Relaxed crystal structures

BaFeGaO4 (P321), relaxed in r2SCAN+U:
{"group": "P321", "cell": {"a": 5.347, "c": 9.133}, "sites": [["Ba", "2c", 0, 0, 0.2485], ["Fe", "2d", "1/3", "2/3", 0.0492], ["Ga", "2d", "1/3", "2/3", 0.4514], ["O", "2d", "1/3", "2/3", 0.2514], ["O", "3e", 0.3256, 0, 0], ["O", "3f", 0.6667, 0, 0.5]]}

KFeGeO4 (P321), relaxed in r2SCAN+U:
{"group": "P321", "cell": {"a": 5.331, "c": 9.508}, "sites": [["K", "2c", 0, 0, 0.2084], ["Fe", "2d", "1/3", "2/3", 0.0543], ["Ge", "2d", "1/3", "2/3", 0.4369], ["O", "2d", "1/3", "2/3", 0.2585], ["O", "3e", 0.3425, 0, 0], ["O", "3f", 0.62, 0, 0.5]]}

KFeGeO4 (P63), relaxed in r2SCAN+U:
{"group": "P6_3", "cell": {"a": 5.345, "c": 9.283}, "sites": [["K", "2a", 0, 0, 0.25], ["Fe", "2b", "1/3", "2/3", 0.0586], ["Ge", "2b", "1/3", "2/3", 0.4453], ["O", "2b", "1/3", "2/3", 0.2577], ["O", "6c", 0.6555, 0.0159, 1.002]]}

CsFeTiO4 (P321), relaxed in r2SCAN+U:
{"group": "P321", "cell": {"a": 5.735, "c": 9.543}, "sites": [["Cs", "2c", 0, 0, 0.2221], ["Fe", "2d", "1/3", "2/3", 0.0504], ["Ti", "2d", "1/3", "2/3", 0.4388], ["O", "2d", "1/3", "2/3", 0.2559], ["O", "3e", 0.3893, 0, 0], ["O", "3f", 0.5976, 0, 0.5]]}

CsFeTiO4 (R32), relaxed in r2SCAN+U:
{"group": "R32", "cell": {"a": 5.862, "c": 29.49}, "sites": [["Cs", "6c", 0, 0, 0.0663], ["Fe", "6c", 0, 0, 0.3163], ["Ti", "6c", 0, 0, 0.1902], ["O", "6c", 0, 0, 0.2498], ["O", "9d", 0.4104, 0, 0], ["O", "9e", 0.5016, 0, 0.5]]}

RbFeTiO4 (P321), relaxed in r2SCAN+U:
{"group": "P321", "cell": {"a": 5.598, "c": 9.498}, "sites": [["Rb", "2c", 0, 0, 0.2152], ["Fe", "2d", "1/3", "2/3", 0.0494], ["Ti", "2d", "1/3", "2/3", 0.4384], ["O", "2d", "1/3", "2/3", 0.2547], ["O", "3e", 0.3678, 0, 0], ["O", "3f", 0.6181, 0, 0.5]]}

CsFeGeO4 (P321), relaxed in r2SCAN+U:
{"group": "P321", "cell": {"a": 5.523, "c": 9.606}, "sites": [["Cs", "2c", 0, 0, 0.2281], ["Fe", "2d", "1/3", "2/3", 0.0556], ["Ge", "2d", "1/3", "2/3", 0.4372], ["O", "2d", "1/3", "2/3", 0.2604], ["O", "3e", 0.3705, 0, 0], ["O", "3f", 0.5887, 0, 0.5]]}

CsFeTiO4 (P63), relaxed in r2SCAN+U:
{"group": "P6_3", "cell": {"a": 5.699, "c": 9.578}, "sites": [["Cs", "2a", 0, 0, 0.25], ["Fe", "2b", "1/3", "2/3", 0.0649], ["Ti", "2b", "1/3", "2/3", 0.4491], ["O", "2b", "1/3", "2/3", 0.26], ["O", "6c", 0.6119, 0.006, 0.0075]]}

CsFeTiO4 (C2), relaxed in r2SCAN+U:
{"group": "I2", "cell": {"a": 9.264, "b": 5.798, "c": 9.989, "beta": 90.09}, "sites": [["Cs", "4c", 0.7464, 0, 0.4662], ["Fe", "4c", 0.9476, 0.0194, 0.8332], ["Ti", "4c", 0.9466, 0.5177, 0.6692], ["O", "2a", 0, 0.1151, 0], ["O", "2b", 0, 0.614, 0.5], ["O", "4c", 0.0174, 0.233, 0.7058], ["O", "4c", 0.0168, 0.723, 0.7904], ["O", "4c", 0.7459, 0.0128, 0.8256]]}

CsFeTiO4 (I-4), relaxed in r2SCAN+U:
{"group": "I-4", "cell": {"a": 5.912, "c": 8.363}, "sites": [["Fe", "2a", 0, 0, 0], ["Ti", "2c", 0, 0.5, 0.25], ["Cs", "2d", 0, 0.5, 0.75], ["O", "8g", 0.0527, 0.2541, 0.1257]]}
